Relaxed point defects in Zn2AlO2N (Pca21)

Each is one defect in a periodic cell, named by the atoms that it adds and removes. Nearby atoms may have rearranged, and its site needn't be the most stable one. Unless it was free, the lattice is the bulk crystal's, which may come from another functional.

O in place of one Al atom (Al15N16O33Zn32, charge +1), loosely relaxed in r2SCAN+rVV10:
96
Lattice="-10.9684 0 0 -5.4842 9.5769 0 -5.4842 0 -10.2203" pbc="T T T"
Zn -10.585 3.948 -10.17
Zn -15.996 3.994 -10.165
Zn -18.689 5.551 -10.167
Zn -13.282 5.615 -10.161
Zn -10.477 7.194 -10.177
Al -18.716 8.737 -10.198
Al -13.267 8.914 -10.19
N -10.429 0.673 -8.368
N -18.64 8.842 -8.354
N -13.162 8.89 -8.357
N -4.931 0.61 -8.276
O -13.343 2.248 -8.208
O -7.852 2.266 -8.189
O -16.051 3.973 -8.186
O -10.584 3.962 -8.197
O -13.325 5.597 -8.196
O -7.826 5.592 -8.191
O -16.057 7.305 -8.188
O -10.587 7.273 -8.194
Zn -5.898 2.246 -7.783
Al -14.12 0.702 -7.688
Al -8.697 0.748 -7.677
Zn -11.39 2.249 -7.686
Zn -14.128 7.304 -7.665
Al -16.906 8.825 -7.667
Al -11.458 8.762 -7.655
Zn -14.183 3.946 -7.611
Zn -8.704 3.953 -7.616
Zn -16.917 5.612 -7.607
Zn -11.46 5.58 -7.599
Zn -8.633 7.286 -7.627
N -14.249 0.672 -5.821
N -8.761 0.687 -5.811
N -16.985 8.888 -5.792
N -11.507 8.875 -5.806
O -11.357 2.272 -5.657
O -5.855 2.256 -5.694
O -14.107 3.969 -5.648
O -8.615 3.966 -5.644
O -16.843 5.604 -5.629
O -11.364 5.604 -5.644
O -14.086 7.301 -5.632
O -8.606 7.304 -5.599
Al -5.018 0.738 -5.139
Al -10.499 0.758 -5.146
Zn -13.298 2.261 -5.122
Zn -7.789 2.261 -5.131
Zn -5.017 3.941 -5.073
Zn -10.496 3.954 -5.07
Zn -13.238 5.601 -5.053
Zn -7.753 5.6 -5.051
Zn -16.024 7.308 -5.12
Zn -10.554 7.303 -5.093
Al -18.718 8.833 -5.11
Al -13.249 8.837 -5.129
N -10.44 0.734 -3.271
N -4.947 0.687 -3.268
N -13.182 8.888 -3.261
N -7.664 8.899 -3.212
O -13.353 2.269 -3.112
O -7.854 2.257 -3.059
O -10.556 3.998 -3.122
O -5.103 3.969 -3.097
O -13.308 5.587 -3.084
O -7.834 5.608 -3.078
O -10.587 7.319 -3.064
O -16.067 7.326 -3.032
Al -16.876 8.88 -2.654
Al -8.722 0.731 -2.618
Al -3.219 0.757 -2.572
Zn -5.906 2.257 -2.563
Zn -14.097 7.294 -2.57
Zn -8.646 7.316 -2.569
Al -11.445 8.849 -2.58
Zn -11.388 2.296 -2.517
Zn -14.186 3.947 -2.497
Zn -8.707 3.96 -2.506
Zn -11.429 5.607 -2.493
Zn -5.959 5.607 -2.518
N -8.774 0.57 -0.708
N -3.293 0.708 -0.7
N -11.534 8.911 -0.708
O -11.562 2.596 -0.638
N -5.811 8.984 -0.606
O -5.952 2.254 -0.516
O -8.632 3.97 -0.531
O -3.251 4.012 -0.531
O -5.93 5.623 -0.542
O -11.341 5.685 -0.524
O -14.091 7.254 -0.525
O -8.524 7.369 -0.525
O -10.579 0.432 -0.123
Al -5.043 0.755 -0.014
Zn -7.932 2.227 -0.007
Zn -2.361 2.31 -0.017
Zn -10.517 7.362 -0.006

O in place of one Al atom (Al15N16O33Zn32, charge +3), loosely relaxed in r2SCAN+rVV10:
96
Lattice="-10.9684 0 0 -5.4842 9.5769 0 -5.4842 0 -10.2203" pbc="T T T"
Zn -16.001 3.978 -10.157
Zn -10.574 3.952 -10.204
Zn -18.687 5.546 -10.169
Zn -13.276 5.608 -10.171
Zn -10.473 7.181 -10.181
Al -18.698 8.707 -10.195
Al -13.212 8.933 -10.2
N -10.408 0.686 -8.372
N -18.644 8.869 -8.364
N -13.116 8.92 -8.36
O -13.33 2.27 -8.229
O -7.822 2.286 -8.191
O -16.049 3.974 -8.19
O -10.562 3.991 -8.235
O -13.309 5.61 -8.208
O -7.815 5.61 -8.206
O -16.04 7.315 -8.207
O -10.573 7.299 -8.208
N -4.904 0.668 -7.906
Al -8.676 0.769 -7.681
Zn -11.36 2.285 -7.73
Zn -14.107 7.318 -7.691
Al -16.883 8.834 -7.691
Al -14.043 0.744 -7.642
Zn -5.916 2.305 -7.643
Zn -14.18 3.974 -7.614
Zn -8.695 3.972 -7.62
Zn -16.908 5.624 -7.617
Zn -11.448 5.59 -7.61
Zn -8.627 7.291 -7.633
Al -11.448 8.744 -7.599
N -14.249 0.693 -5.785
N -8.76 0.695 -5.808
N -17.001 8.894 -5.816
O -11.381 2.287 -5.698
O -14.118 3.985 -5.652
O -11.369 5.617 -5.654
O -14.09 7.307 -5.653
N -11.505 8.87 -5.745
O -5.882 2.28 -5.594
O -8.63 3.968 -5.648
O -16.859 5.607 -5.646
O -8.615 7.303 -5.616
Al -10.519 0.78 -5.199
Zn -16.026 7.3 -5.164
Al -5.034 0.755 -5.096
Zn -13.293 2.313 -5.116
Zn -7.822 2.278 -5.103
Zn -10.509 3.961 -5.091
Zn -5.018 3.976 -5.052
Zn -13.239 5.616 -5.058
Zn -7.761 5.595 -5.055
Zn -10.54 7.279 -5.065
Al -18.718 8.802 -5.107
Al -13.272 8.832 -5.122
N -10.457 0.732 -3.319
N -4.943 0.681 -3.237
N -13.19 8.867 -3.246
N -7.666 8.887 -3.22
O -13.338 2.266 -3.118
O -10.566 3.973 -3.137
O -5.099 3.964 -3.082
O -13.296 5.574 -3.089
O -7.845 5.606 -3.085
O -16.056 7.3 -3.095
O -10.585 7.308 -3.051
O -7.874 2.235 -3.001
Al -8.744 0.706 -2.69
Al -16.86 8.845 -2.719
Al -3.208 0.755 -2.575
Zn -5.909 2.257 -2.563
Zn -14.113 7.26 -2.588
Zn -8.645 7.308 -2.555
Al -11.446 8.84 -2.577
Zn -11.389 2.285 -2.529
Zn -14.187 3.945 -2.505
Zn -8.717 3.967 -2.513
Zn -11.424 5.589 -2.498
Zn -5.968 5.605 -2.547
N -9.039 0.525 -0.711
N -3.27 0.715 -0.701
N -11.541 8.921 -0.704
N -5.735 9.006 -0.726
O -11.489 2.504 -0.629
O -5.923 5.637 -0.566
O -5.973 2.247 -0.515
O -8.646 3.962 -0.539
O -3.218 3.987 -0.538
O -11.337 5.664 -0.528
O -14.093 7.26 -0.531
O -8.494 7.385 -0.52
O -10.349 0.388 -0.2
Al -5.029 0.766 -0.016
Zn -7.93 2.245 -0.01
Zn -2.317 2.308 -0.012
Zn -10.494 7.355 -0.021

O in place of one Al atom (Al15N16O33Zn32, charge -1), loosely relaxed in r2SCAN+rVV10:
96
Lattice="-10.9684 0 0 -5.4842 9.5769 0 -5.4842 0 -10.2203" pbc="T T T"
Zn -10.57 3.939 -10.153
Zn -15.989 4.002 -10.156
Zn -18.73 5.556 -10.176
Zn -13.24 5.659 -10.165
Al -18.697 8.764 -10.21
N -10.422 0.685 -8.374
N -18.632 8.879 -8.359
N -13.167 8.904 -8.374
N -4.895 0.695 -8.193
O -13.317 2.271 -8.204
O -7.862 2.282 -8.181
O -16.039 4.012 -8.174
O -10.585 3.972 -8.172
O -13.313 5.603 -8.186
O -7.837 5.605 -8.192
O -16.058 7.313 -8.173
O -10.586 7.303 -8.184
Zn -5.895 2.274 -7.809
Al -14.133 0.735 -7.662
Al -8.687 0.745 -7.686
Zn -11.376 2.251 -7.675
Zn -14.106 7.327 -7.682
Zn -8.651 7.32 -7.677
Al -16.903 8.84 -7.679
Al -11.431 8.842 -7.703
Zn -14.175 3.956 -7.603
Zn -8.701 3.963 -7.611
Zn -16.932 5.631 -7.612
Zn -11.439 5.624 -7.61
N -14.218 0.694 -5.8
N -8.766 0.688 -5.811
N -16.984 8.891 -5.817
N -11.511 8.885 -5.815
O -5.863 2.279 -5.652
O -11.342 2.268 -5.648
O -14.095 3.979 -5.636
O -8.613 3.976 -5.635
O -16.849 5.596 -5.643
O -11.357 5.604 -5.64
O -14.074 7.305 -5.641
O -8.604 7.301 -5.644
Al -5.008 0.746 -5.167
Zn -16.023 7.309 -5.15
Al -10.501 0.742 -5.128
Zn -13.281 2.266 -5.094
Zn -7.788 2.26 -5.13
Zn -10.495 3.954 -5.057
Zn -5.01 3.95 -5.059
Zn -10.551 7.324 -5.115
Al -18.722 8.834 -5.139
Al -13.24 8.843 -5.129
Zn -13.228 5.617 -5.043
Zn -7.75 5.619 -5.043
N -10.447 0.687 -3.263
N -4.956 0.683 -3.283
N -13.187 8.895 -3.252
N -7.71 8.888 -3.29
O -13.348 2.267 -3.098
O -7.857 2.261 -3.059
O -10.554 3.976 -3.112
O -5.095 3.979 -3.086
O -13.308 5.593 -3.075
O -7.824 5.611 -3.074
O -16.052 7.291 -3.145
O -10.597 7.304 -3.08
Al -8.732 0.738 -2.598
Al -3.218 0.739 -2.591
Zn -5.894 2.257 -2.574
Zn -14.132 7.306 -2.56
Al -16.936 8.815 -2.619
Al -11.442 8.841 -2.583
Zn -11.366 2.227 -2.451
Zn -14.174 3.942 -2.477
Zn -8.703 3.969 -2.496
Zn -11.425 5.589 -2.479
Zn -5.94 5.635 -2.477
Zn -8.64 7.33 -2.543
N -6.145 8.651 -0.833
N -8.73 0.624 -0.675
N -3.311 0.687 -0.717
N -11.516 8.902 -0.714
O -11.572 2.642 -0.626
O -5.926 2.248 -0.525
O -8.622 4.006 -0.523
O -3.247 3.989 -0.516
O -5.894 5.586 -0.515
O -11.379 5.676 -0.516
O -14.078 7.275 -0.523
O -8.65 7.317 -0.507
O -9.972 0.323 -0.015
Al -5.03 0.741 -0.025
Zn -7.873 2.291 -0.003
Zn -2.339 2.254 -0.034
Zn -10.556 7.349 0
Zn -5.051 7.352 0
Al -7.758 8.86 -0.027

O in place of one Al atom (Al15N16O33Zn32, charge -3), loosely relaxed in r2SCAN+rVV10:
96
Lattice="-10.9684 0 0 -5.4842 9.5769 0 -5.4842 0 -10.2203" pbc="T T T"
Zn -18.672 5.542 -10.165
Zn -13.222 5.714 -10.162
Zn -16.065 7.375 -10.193
Zn -10.591 3.927 -10.122
Zn -15.924 3.997 -10.139
Zn -10.369 7.269 -10.08
N -10.428 0.687 -8.376
N -18.634 8.895 -8.366
N -13.153 8.903 -8.404
N -4.923 0.678 -8.175
O -13.315 2.286 -8.168
O -7.868 2.289 -8.204
O -16.034 4.017 -8.16
O -13.309 5.607 -8.173
O -7.825 5.615 -8.172
O -10.587 3.978 -8.137
O -16.063 7.317 -8.143
O -10.559 7.28 -8.095
Zn -5.877 2.242 -7.836
Al -14.187 0.741 -7.683
Al -8.679 0.74 -7.721
Zn -11.391 2.245 -7.678
Zn -14.101 7.342 -7.701
Al -16.918 8.851 -7.681
Al -11.413 8.869 -7.692
Zn -14.17 3.954 -7.585
Zn -8.693 3.967 -7.62
Zn -16.921 5.63 -7.591
Zn -11.45 5.616 -7.559
Zn -8.608 7.347 -7.635
N -8.751 0.67 -5.851
N -14.193 0.688 -5.79
N -11.509 8.847 -5.802
N -16.976 8.888 -5.819
O -11.321 2.267 -5.65
O -14.072 7.286 -5.659
O -5.851 2.292 -5.634
O -14.081 3.981 -5.61
O -8.597 3.988 -5.648
O -16.834 5.592 -5.62
O -11.356 5.587 -5.595
O -8.58 7.296 -5.602
Al -5.004 0.735 -5.207
Zn -7.78 2.246 -5.167
Al -10.477 0.734 -5.142
Zn -13.263 2.252 -5.076
Zn -16.016 7.32 -5.128
Zn -10.541 7.315 -5.081
Al -18.702 8.845 -5.11
Al -13.231 8.824 -5.143
Zn -10.47 3.939 -5.038
Zn -4.998 3.94 -5.019
Zn -13.228 5.621 -4.994
Zn -7.731 5.609 -4.998
N -10.396 0.677 -3.304
N -4.95 0.68 -3.304
N -13.158 8.867 -3.296
N -7.68 8.893 -3.263
O -7.829 2.281 -3.151
O -13.33 2.26 -3.086
O -10.491 3.98 -3.105
O -16.013 7.314 -3.147
O -10.572 7.292 -3.057
O -5.069 3.992 -3.048
O -13.282 5.587 -3.033
O -7.779 5.616 -3.034
Al -8.673 0.733 -2.575
Al -3.218 0.739 -2.589
Zn -5.901 2.246 -2.563
Al -11.437 8.84 -2.583
Zn -8.643 3.944 -2.47
Zn -14.104 7.328 -2.529
Zn -8.613 7.337 -2.509
Al -16.907 8.866 -2.539
Zn -11.281 2.169 -2.398
Zn -14.138 3.923 -2.432
Zn -11.386 5.564 -2.441
Zn -5.886 5.677 -2.435
O -0.769 0.211 -0.846
N -8.636 0.672 -0.795
N -6.174 8.235 -0.823
N -3.377 0.695 -0.724
O -11.685 2.876 -0.71
N -11.51 8.89 -0.716
O -5.907 2.276 -0.524
O -8.573 4.037 -0.499
O -3.27 4.02 -0.476
O -5.868 5.594 -0.472
O -11.332 5.681 -0.484
O -14.001 7.269 -0.502
O -8.697 7.332 -0.485
Zn -2.353 2.236 -0.06
Al -7.739 8.891 -0.069
Al -5.072 0.747 -0.031
Zn -7.959 2.222 -0.005
Al -13.255 8.882 -0.035

O in place of one Al atom (Al15N16O33Zn32, charge +2, atomic moments summing to 0.7 μB), loosely relaxed in r2SCAN+rVV10:
96
Lattice="-10.9684 0 0 -5.4842 9.5769 0 -5.4842 0 -10.2203" pbc="T T T"
Zn -10.58 3.952 -10.196
Zn -18.691 5.553 -10.157
Zn -13.275 5.607 -10.163
Zn -10.477 7.195 -10.177
Al -18.714 8.717 -10.191
Al -13.215 8.929 -10.204
Zn -15.991 3.989 -10.15
N -10.417 0.687 -8.371
N -18.657 8.882 -8.36
N -13.131 8.915 -8.368
O -13.338 2.258 -8.223
O -7.85 2.29 -8.193
O -16.052 3.995 -8.19
O -10.575 3.995 -8.227
O -13.316 5.605 -8.201
O -7.829 5.617 -8.193
O -16.052 7.319 -8.206
O -10.585 7.314 -8.207
N -4.929 0.698 -8.027
Al -8.682 0.759 -7.682
Zn -11.373 2.281 -7.719
Zn -5.926 2.313 -7.673
Zn -14.11 7.324 -7.688
Al -16.9 8.838 -7.685
Al -14.098 0.741 -7.613
Zn -14.18 3.961 -7.605
Zn -8.708 3.975 -7.61
Zn -16.918 5.634 -7.607
Zn -11.45 5.608 -7.602
Zn -8.64 7.309 -7.618
Al -11.45 8.792 -7.614
N -14.219 0.688 -5.762
N -8.751 0.684 -5.808
N -16.99 8.885 -5.811
N -11.498 8.865 -5.765
O -11.354 2.287 -5.688
O -14.082 7.302 -5.65
O -5.866 2.267 -5.61
O -14.103 3.981 -5.644
O -8.616 3.964 -5.638
O -16.85 5.596 -5.637
O -11.357 5.611 -5.645
O -8.601 7.31 -5.6
Al -10.507 0.769 -5.201
Zn -16.02 7.298 -5.165
Al -5.007 0.737 -5.12
Zn -13.279 2.288 -5.109
Zn -7.797 2.264 -5.121
Zn -10.498 3.96 -5.081
Zn -5.007 3.955 -5.056
Zn -13.232 5.614 -5.056
Zn -7.754 5.602 -5.053
Zn -10.543 7.298 -5.069
Al -18.712 8.831 -5.097
Al -13.241 8.825 -5.129
N -10.453 0.729 -3.32
N -13.188 8.866 -3.252
N -4.942 0.677 -3.246
N -7.656 8.884 -3.202
O -13.332 2.27 -3.092
O -10.562 3.973 -3.122
O -5.1 3.96 -3.079
O -13.296 5.574 -3.082
O -7.841 5.597 -3.079
O -16.048 7.291 -3.095
O -7.868 2.232 -3.013
O -10.58 7.305 -3.037
Al -8.737 0.702 -2.697
Al -16.854 8.837 -2.721
Al -3.209 0.75 -2.58
Zn -5.903 2.247 -2.567
Zn -14.105 7.266 -2.583
Zn -8.637 7.306 -2.558
Al -11.445 8.839 -2.584
Zn -11.387 2.279 -2.542
Zn -14.188 3.945 -2.505
Zn -8.707 3.957 -2.511
Zn -11.422 5.595 -2.499
Zn -5.963 5.603 -2.545
N -9.03 0.521 -0.732
N -3.278 0.711 -0.701
N -11.552 8.918 -0.707
N -5.743 9.001 -0.744
O -11.511 2.536 -0.639
O -5.923 5.638 -0.562
O -5.974 2.245 -0.515
O -8.64 3.954 -0.535
O -3.222 3.993 -0.532
O -11.34 5.662 -0.523
O -14.093 7.257 -0.527
O -8.5 7.376 -0.519
O -10.358 0.405 -0.243
Al -5.037 0.758 -0.015
Zn -7.939 2.223 -0.002
Zn -2.342 2.305 -0.009
Zn -10.498 7.36 -0.02

O in place of one Al atom (Al15N16O33Zn32, charge -2, atomic moments summing to 0.8 μB), loosely relaxed in r2SCAN+rVV10:
96
Lattice="-10.9684 0 0 -5.4842 9.5769 0 -5.4842 0 -10.2203" pbc="T T T"
Zn -13.284 2.378 -10.19
Zn -15.969 3.97 -10.165
Zn -18.746 5.573 -10.178
Zn -13.203 5.711 -10.17
Zn -16.128 7.323 -10.214
Zn -10.527 3.938 -10.144
N -10.44 0.689 -8.378
N -18.637 8.902 -8.355
N -13.203 8.889 -8.37
O -13.331 2.287 -8.185
O -7.889 2.282 -8.179
O -16.048 4.02 -8.175
O -10.595 3.968 -8.161
O -13.312 5.607 -8.18
O -7.856 5.613 -8.193
O -16.092 7.308 -8.162
O -10.586 7.306 -8.178
N -4.957 0.698 -8.081
Zn -5.919 2.288 -7.811
Al -14.177 0.742 -7.676
Al -8.708 0.738 -7.691
Zn -11.391 2.248 -7.667
Zn -14.143 7.314 -7.689
Zn -8.653 7.344 -7.684
Al -16.921 8.847 -7.682
Al -11.463 8.834 -7.696
Zn -14.185 3.969 -7.598
Zn -8.711 3.97 -7.614
Zn -16.954 5.627 -7.613
Zn -11.437 5.632 -7.613
N -14.22 0.704 -5.799
N -8.78 0.683 -5.815
N -16.99 8.891 -5.821
N -11.523 8.859 -5.807
O -14.089 7.294 -5.651
O -11.349 2.269 -5.639
O -5.869 2.289 -5.635
O -14.102 3.981 -5.627
O -8.622 3.992 -5.643
O -16.865 5.593 -5.646
O -11.357 5.596 -5.636
O -8.61 7.302 -5.648
Al -5.019 0.738 -5.186
Zn -7.796 2.266 -5.171
Zn -16.037 7.308 -5.157
Al -18.731 8.842 -5.151
Al -10.515 0.736 -5.123
Zn -13.291 2.264 -5.076
Zn -10.552 7.318 -5.094
Al -13.247 8.829 -5.145
Zn -10.496 3.949 -5.047
Zn -5.02 3.957 -5.048
Zn -13.229 5.621 -5.045
Zn -7.76 5.628 -5.023
N -10.447 0.668 -3.261
N -4.959 0.682 -3.287
N -13.183 8.887 -3.285
N -7.714 8.893 -3.314
O -16.037 7.29 -3.169
O -13.343 2.268 -3.075
O -7.836 2.292 -3.135
O -10.549 3.961 -3.099
O -5.091 4.007 -3.076
O -13.299 5.594 -3.079
O -7.816 5.617 -3.06
O -10.591 7.302 -3.066
Al -8.702 0.762 -2.661
Al -3.219 0.727 -2.594
Zn -5.885 2.268 -2.591
Zn -14.126 7.317 -2.565
Al -16.949 8.793 -2.59
Al -11.453 8.84 -2.576
Zn -14.174 3.949 -2.475
Zn -8.688 3.963 -2.489
Zn -11.416 5.588 -2.478
Zn -8.615 7.345 -2.503
Zn -11.347 2.202 -2.421
Zn -5.934 5.674 -2.432
N -6.277 8.496 -0.865
N -8.519 0.807 -0.817
N -3.325 0.667 -0.72
N -11.541 8.888 -0.706
O -11.517 2.549 -0.573
O -5.869 2.268 -0.544
O -3.203 3.967 -0.513
O -8.604 4.059 -0.521
O -11.397 5.62 -0.517
O -5.855 5.575 -0.481
O -14.052 7.279 -0.546
O -8.753 7.283 -0.478
O -9.594 0.174 -0.057
Al -5.047 0.726 -0.034
Zn -2.321 2.215 -0.04
Zn -5.02 7.427 -0.004
Al -7.807 8.806 -0.029
Al -13.301 8.856 -0.001

N in place of one Zn atom (Al16N17O32Zn31, charge +1), loosely relaxed in r2SCAN+rVV10:
96
Lattice="-10.9684 0 0 -5.4842 9.5769 0 -5.4842 0 -10.2203" pbc="T T T"
Zn -13.308 2.278 -10.189
Zn -15.984 4.044 -10.167
Zn -10.53 3.988 -10.164
Zn -18.75 5.576 -10.157
Zn -13.322 5.646 -10.174
Al -10.312 0.969 -10.108
Al -19.003 8.794 -10.127
N -4.928 0.687 -8.359
N -18.646 8.897 -8.358
N -13.153 8.898 -8.357
N -10.428 0.699 -8.331
O -13.321 2.275 -8.174
O -7.844 2.267 -8.194
O -16.06 3.978 -8.197
O -10.576 3.962 -8.203
O -13.327 5.604 -8.2
O -7.845 5.593 -8.195
O -10.58 7.314 -8.175
O -16.095 7.329 -7.998
Al -8.668 0.735 -7.661
Al -14.174 0.76 -7.658
Zn -5.893 2.276 -7.683
Zn -11.459 5.609 -7.651
Zn -14.173 7.322 -7.741
Zn -8.628 7.291 -7.657
Al -11.429 8.844 -7.664
Zn -11.393 2.281 -7.618
Zn -14.192 3.974 -7.608
Zn -8.7 3.954 -7.608
Zn -16.916 5.633 -7.638
Al -16.917 8.842 -7.631
N -14.238 0.7 -5.804
N -8.766 0.699 -5.803
N -17.001 8.938 -5.78
N -11.502 8.895 -5.757
O -11.374 5.583 -5.68
O -11.344 2.281 -5.613
O -5.866 2.284 -5.636
O -14.11 3.965 -5.641
O -8.624 3.975 -5.645
O -16.854 5.596 -5.639
O -14.094 7.308 -5.644
O -8.578 7.317 -5.647
Al -4.995 0.781 -5.161
Zn -16.051 7.322 -5.17
Zn -10.513 7.26 -5.231
Al -13.28 8.831 -5.157
Al -10.496 0.756 -5.101
Zn -13.283 2.275 -5.101
Zn -7.811 2.276 -5.118
Zn -10.491 3.97 -5.054
Zn -5.012 3.979 -5.051
Zn -13.251 5.62 -5.092
Zn -7.747 5.61 -5.057
Al -18.721 8.854 -5.111
N -4.932 0.704 -3.26
N -13.188 8.872 -3.25
N -7.686 8.903 -3.255
N -10.417 0.694 -3.239
O -10.561 7.266 -3.158
O -13.325 2.279 -3.065
O -7.841 2.263 -3.072
O -10.562 3.974 -3.098
O -5.091 3.97 -3.073
O -13.327 5.605 -3.121
O -7.832 5.587 -3.1
O -16.086 7.312 -3.091
Al -11.405 8.788 -3.019
Al -8.691 0.742 -2.576
Al -3.188 0.743 -2.576
Zn -11.371 2.276 -2.562
Zn -5.915 2.273 -2.58
Zn -14.163 7.283 -2.591
Zn -8.611 7.307 -2.552
Al -16.92 8.846 -2.573
Zn -14.178 3.973 -2.502
Zn -8.699 3.964 -2.496
Zn -11.448 5.605 -2.513
Zn -5.967 5.622 -2.509
N -8.732 0.687 -0.7
N -3.25 0.7 -0.704
N -5.989 8.926 -0.699
O -11.489 5.529 -0.606
O -8.448 7.335 -0.606
N -11.371 8.535 -0.605
O -5.878 2.219 -0.529
O -11.316 2.297 -0.52
O -3.191 3.939 -0.529
O -8.622 3.959 -0.526
O -5.922 5.584 -0.533
O -14.139 7.278 -0.53
N -10.782 7.634 -0.171
Al -10.501 0.77 -0.012
Zn -2.26 2.296 -0.011
Zn -5.166 7.291 -0.007
Al -7.724 8.834 -0.016

N in place of one Zn atom (Al16N17O32Zn31, charge +3), loosely relaxed in r2SCAN+rVV10:
96
Lattice="-10.9684 0 0 -5.4842 9.5769 0 -5.4842 0 -10.2203" pbc="T T T"
Zn -13.266 2.254 -10.201
Zn -7.783 2.266 -10.207
Zn -10.551 3.922 -10.165
Zn -13.303 5.669 -10.151
Zn -10.655 7.283 -10.186
Al -10.365 0.82 -10.146
Zn -15.806 3.724 -10.07
Zn -19.023 5.596 -10.095
Al -18.941 8.811 -10.142
N -4.94 0.688 -8.364
N -18.655 8.898 -8.359
N -13.162 8.893 -8.357
N -10.425 0.697 -8.334
O -13.329 2.285 -8.186
O -7.845 2.272 -8.19
O -16.067 3.994 -8.213
O -10.556 3.971 -8.198
O -13.325 5.605 -8.182
O -7.819 5.599 -8.206
O -16.098 7.346 -8.205
O -10.578 7.297 -8.156
Al -8.673 0.735 -7.657
Al -14.181 0.763 -7.664
Zn -5.909 2.261 -7.658
Zn -14.165 7.325 -7.726
Al -11.437 8.839 -7.663
Al -16.924 8.856 -7.659
Zn -11.388 2.28 -7.632
Zn -8.687 3.95 -7.573
Zn -14.174 3.971 -7.569
Zn -11.455 5.593 -7.596
Zn -16.895 5.661 -7.648
Zn -8.629 7.309 -7.635
N -14.238 0.686 -5.809
N -8.764 0.691 -5.798
N -16.992 8.894 -5.806
N -11.5 8.891 -5.767
O -16.846 5.606 -5.685
O -14.109 7.308 -5.65
O -11.345 2.265 -5.614
O -5.86 2.279 -5.637
O -14.124 3.96 -5.614
O -8.614 3.974 -5.616
O -11.381 5.573 -5.592
O -8.58 7.298 -5.639
Al -4.995 0.768 -5.151
Zn -10.508 7.284 -5.243
Al -13.267 8.828 -5.158
Al -10.496 0.733 -5.114
Zn -13.287 2.257 -5.113
Zn -7.802 2.257 -5.116
Zn -5.038 3.978 -5.052
Zn -13.294 5.621 -5.094
Zn -16.054 7.311 -5.124
Al -18.722 8.838 -5.122
Zn -10.478 3.927 -5.049
Zn -7.73 5.61 -5.048
N -4.925 0.703 -3.252
N -7.682 8.892 -3.257
N -10.421 0.671 -3.245
N -13.179 8.87 -3.245
O -13.322 2.27 -3.073
O -7.839 2.255 -3.073
O -5.103 3.971 -3.076
O -13.319 5.601 -3.068
O -7.826 5.606 -3.085
O -16.082 7.294 -3.082
O -10.548 7.288 -3.114
O -10.557 3.964 -3.025
Al -11.404 8.808 -2.936
Zn -11.43 5.615 -2.825
Al -8.696 0.739 -2.58
Al -3.184 0.738 -2.577
Zn -11.388 2.237 -2.581
Zn -5.91 2.265 -2.582
Zn -14.168 7.3 -2.604
Al -16.922 8.826 -2.575
Zn -14.195 3.942 -2.539
Zn -8.653 3.956 -2.523
Zn -5.959 5.613 -2.49
Zn -8.602 7.315 -2.549
N -8.741 0.683 -0.701
N -3.253 0.685 -0.706
N -6.025 8.875 -0.698
O -3.154 3.947 -0.553
O -8.629 7.336 -0.555
O -5.862 2.171 -0.531
O -11.343 2.255 -0.532
O -8.587 3.979 -0.544
O -5.916 5.569 -0.51
O -14.107 7.294 -0.544
N -11.302 8.597 -0.547
O -11.173 6.33 -0.433
N -10.87 7.5 -0.201
Al -10.513 0.711 -0.013
Al -7.76 8.829 -0.003

N in place of one Zn atom (Al16N17O32Zn31, charge -1), relaxed in r2SCAN+rVV10:
96
Lattice="-10.9684 0 0 -5.4842 9.5769 0 -5.4842 0 -10.2203" pbc="T T T"
Zn -13.271 2.198 -10.208
Zn -7.714 2.331 -10.211
Zn -10.522 3.954 -10.162
Zn -18.716 5.615 -10.155
Zn -13.374 5.635 -10.174
Zn -10.734 7.252 -10.217
Al -10.31 0.844 -10.135
Zn -15.96 3.994 -10.142
Al -18.975 8.667 -10.124
N -4.918 0.672 -8.367
N -13.153 8.905 -8.363
N -10.41 0.701 -8.312
N -18.661 8.872 -8.332
O -13.31 2.255 -8.171
O -7.825 2.274 -8.163
O -16.044 3.952 -8.16
O -10.565 3.958 -8.186
O -13.327 5.588 -8.19
O -7.841 5.584 -8.168
O -10.595 7.293 -8.166
O -16.073 7.318 -8.021
Zn -14.17 7.324 -7.76
Al -14.167 0.735 -7.659
Al -8.664 0.737 -7.653
Zn -5.879 2.246 -7.671
Zn -16.895 5.639 -7.674
Al -16.905 8.818 -7.665
Al -11.431 8.835 -7.685
Zn -11.377 2.264 -7.619
Zn -14.174 3.952 -7.595
Zn -8.691 3.951 -7.584
Zn -11.463 5.595 -7.636
Zn -8.641 7.279 -7.636
N -14.236 0.692 -5.803
N -8.752 0.694 -5.794
N -16.992 8.926 -5.788
N -11.49 8.892 -5.817
O -11.368 5.576 -5.674
O -11.332 2.282 -5.597
O -5.859 2.271 -5.633
O -14.09 3.968 -5.623
O -8.62 3.968 -5.612
O -16.845 5.585 -5.643
O -14.073 7.303 -5.648
O -8.577 7.308 -5.63
Zn -16.031 7.314 -5.173
Zn -10.532 7.282 -5.202
Al -13.236 8.828 -5.153
Al -10.485 0.743 -5.102
Al -5.002 0.746 -5.144
Zn -13.283 2.258 -5.09
Zn -7.798 2.26 -5.087
Zn -5.004 3.965 -5.051
Al -18.713 8.847 -5.106
Zn -10.491 3.981 -5.008
Zn -13.232 5.628 -5.049
Zn -7.735 5.614 -5.042
N -4.919 0.681 -3.289
N -13.146 8.879 -3.292
N -10.399 0.683 -3.236
O -10.525 7.227 -3.209
N -7.681 8.896 -3.246
O -13.31 2.28 -3.068
O -10.562 3.988 -3.057
O -5.075 3.959 -3.071
O -13.295 5.61 -3.082
O -7.823 5.585 -3.081
O -16.072 7.3 -3.091
O -7.827 2.253 -3.043
Al -11.361 8.728 -2.737
Al -8.66 0.702 -2.567
Al -3.191 0.742 -2.553
Zn -5.875 2.231 -2.565
Zn -11.354 2.267 -2.552
Al -16.913 8.834 -2.572
Zn -14.156 3.976 -2.484
Zn -8.689 3.955 -2.476
Zn -5.952 5.613 -2.496
Zn -14.118 7.313 -2.546
Zn -8.638 7.317 -2.499
Zn -11.414 5.662 -2.387
N -11.968 8.222 -0.896
N -10.926 8.938 -0.882
N -8.729 0.612 -0.687
N -3.166 0.773 -0.68
N -6.001 8.907 -0.703
O -8.482 7.337 -0.558
O -5.838 2.21 -0.51
O -11.279 2.267 -0.517
O -8.599 3.903 -0.505
O -3.174 3.965 -0.512
O -11.432 5.504 -0.498
O -5.974 5.528 -0.524
O -14.315 7.188 -0.485
Al -10.483 0.73 -0.019
Al -7.74 8.846 -0.022
